Relaxed structures: P63/mmc ScTe(10-10) on P-3m1 CaZn2P2(0001)

1 cell of ScTe(10-10) on 4 of CaZn2P2(0001), with [1-210] along [11-20]; the film is strained by +1.1% and −2.9% in the plane and +0.8% along its normal. The learned potential PET-MAD placed the film on the substrate, for up to three pairs of terminations. DFT then relaxed up to 6 Å on each side of the interface, with the rest of the substrate held and the rest of the film rigid, and the same atoms of each slab alone.

The interface (16 Ca, 32 P, 16 Sc, 16 Te and 32 Zn atoms), relaxed in r2SCAN+rVV10:
112
Lattice="4.0037 0 0 0 13.8693 0 0 0 56" pbc="T T F"
Zn 2 1.157 7.071
Zn 4.002 4.624 7.071
Zn 2 8.091 7.071
Zn 4.002 11.559 7.071
P 4.001 2.312 7.427
P 1.999 5.779 7.427
P 4.001 9.246 7.427
P 1.999 12.713 7.427
Ca 4.003 0 9.34
Ca 2.001 3.467 9.34
Ca 4.003 6.935 9.34
Ca 2.001 10.402 9.34
P 2.002 1.155 11.11
P 0 4.622 11.11
P 2.002 8.09 11.11
P 0 11.557 11.11
Zn 0 2.312 11.807
Zn 2.002 5.779 11.807
Zn 0 9.246 11.807
Zn 2.002 12.713 11.807
Zn 2.002 1.156 13.615
Zn 0 4.623 13.615
Zn 2.002 8.09 13.615
Zn 0 11.558 13.615
P 0 2.312 14.319
P 2.002 5.779 14.319
P 0 9.246 14.319
P 2.002 12.713 14.319
Ca 0 0 16.106
Ca 2.002 3.467 16.106
Ca 0 6.935 16.106
Ca 2.002 10.402 16.106
P 2.002 1.156 17.892
P 0 4.623 17.892
P 2.002 8.09 17.892
P 0 11.558 17.892
Zn 0 2.312 18.597
Zn 2.002 5.779 18.597
Zn 0 9.246 18.597
Zn 2.002 12.713 18.597
Zn 2.002 1.156 20.405
Zn 0 4.623 20.405
Zn 2.002 8.09 20.405
Zn 0 11.558 20.405
P 0 2.312 21.109
P 2.002 5.779 21.109
P 0 9.246 21.109
P 2.002 12.713 21.109
Ca 0 0 22.896
Ca 2.002 3.467 22.896
Ca 0 6.935 22.896
Ca 2.002 10.402 22.896
P 2.002 1.156 24.683
P 0 4.623 24.683
P 2.002 8.09 24.683
P 0 11.558 24.683
Zn 0 2.312 25.387
Zn 2.002 5.779 25.387
Zn 0 9.246 25.387
Zn 2.002 12.713 25.387
Zn 2.002 1.156 27.195
Zn 0 4.623 27.195
Zn 2.002 8.09 27.195
Zn 0 11.558 27.195
P 0.011 2.316 27.929
P 2.006 5.774 27.914
P 3.994 9.228 27.861
P 1.999 12.725 27.892
Ca 1.956 10.368 29.585
Ca 3.996 0.011 29.683
Ca 2.049 3.487 29.741
Ca 0.012 6.941 29.693
P 3.918 11.503 31.252
P 0.044 4.665 31.646
P 2.013 8.115 31.62
P 2.17 1.198 31.802
Zn 0.005 9.266 31.943
Zn 1.943 12.642 31.913
Zn 2.038 5.819 32.018
Zn 0.167 2.386 32.142
Te 0.59 12.868 34.244
Sc 2.545 0.935 34.767
Sc 2.583 11.186 35.312
Te 0.554 2.909 35.649
Te 0.575 9.122 35.666
Sc 2.569 4.192 37.257
Te 2.609 13.181 37.301
Sc 2.579 8.047 37.363
Sc 0.601 11.127 38.116
Sc 0.601 1.192 38.205
Te 0.576 6.108 38.36
Te 2.597 2.667 39.593
Te 2.598 9.688 39.6
Te 0.594 13.096 40.699
Sc 0.594 4.381 40.771
Sc 0.595 7.943 40.773
Sc 2.596 1.007 41.919
Sc 2.596 11.316 41.922
Te 2.596 6.162 41.994
Te 0.593 2.722 43.042
Te 0.593 9.603 43.046
Te 2.592 13.097 44.386
Sc 2.595 4.196 44.455
Sc 2.595 8.13 44.465
Sc 0.591 1.166 45.32
Te 0.592 6.159 45.313
Sc 0.591 11.161 45.323
Te 2.593 2.48 46.934
Te 2.594 9.847 46.939
Sc 0.591 4.506 47.569
Sc 0.591 7.819 47.561
Te 2.594 6.162 48.961

The strained slab of P63/mmc ScTe(10-10) alone (16 Sc and 16 Te atoms), relaxed in r2SCAN+rVV10:
32
Lattice="4.0037 0 0 0 13.8693 0 0 0 28.8" pbc="T T F"
Te 0.588 13.114 6.769
Sc 2.59 0.905 8.143
Sc 2.59 11.452 8.139
Te 0.589 2.932 8.772
Te 0.588 9.425 8.773
Sc 2.59 4.21 10.38
Sc 2.59 8.146 10.381
Te 2.591 13.11 10.391
Sc 0.59 1.187 11.256
Sc 0.59 11.166 11.261
Te 0.589 6.178 11.394
Te 2.592 2.663 12.672
Te 2.592 9.688 12.675
Sc 0.59 4.395 13.834
Sc 0.591 7.957 13.837
Te 0.591 13.11 13.763
Sc 2.593 1.021 14.982
Sc 2.593 11.33 14.986
Te 2.592 6.175 15.058
Te 0.59 2.735 16.105
Te 0.589 9.617 16.11
Te 2.589 13.11 17.45
Sc 2.591 4.209 17.518
Sc 2.592 8.144 17.529
Sc 0.588 1.18 18.384
Te 0.589 6.172 18.376
Sc 0.587 11.174 18.386
Te 2.589 2.494 19.997
Te 2.59 9.86 20.003
Sc 0.588 4.519 20.633
Sc 0.587 7.833 20.624
Te 2.59 6.176 22.025
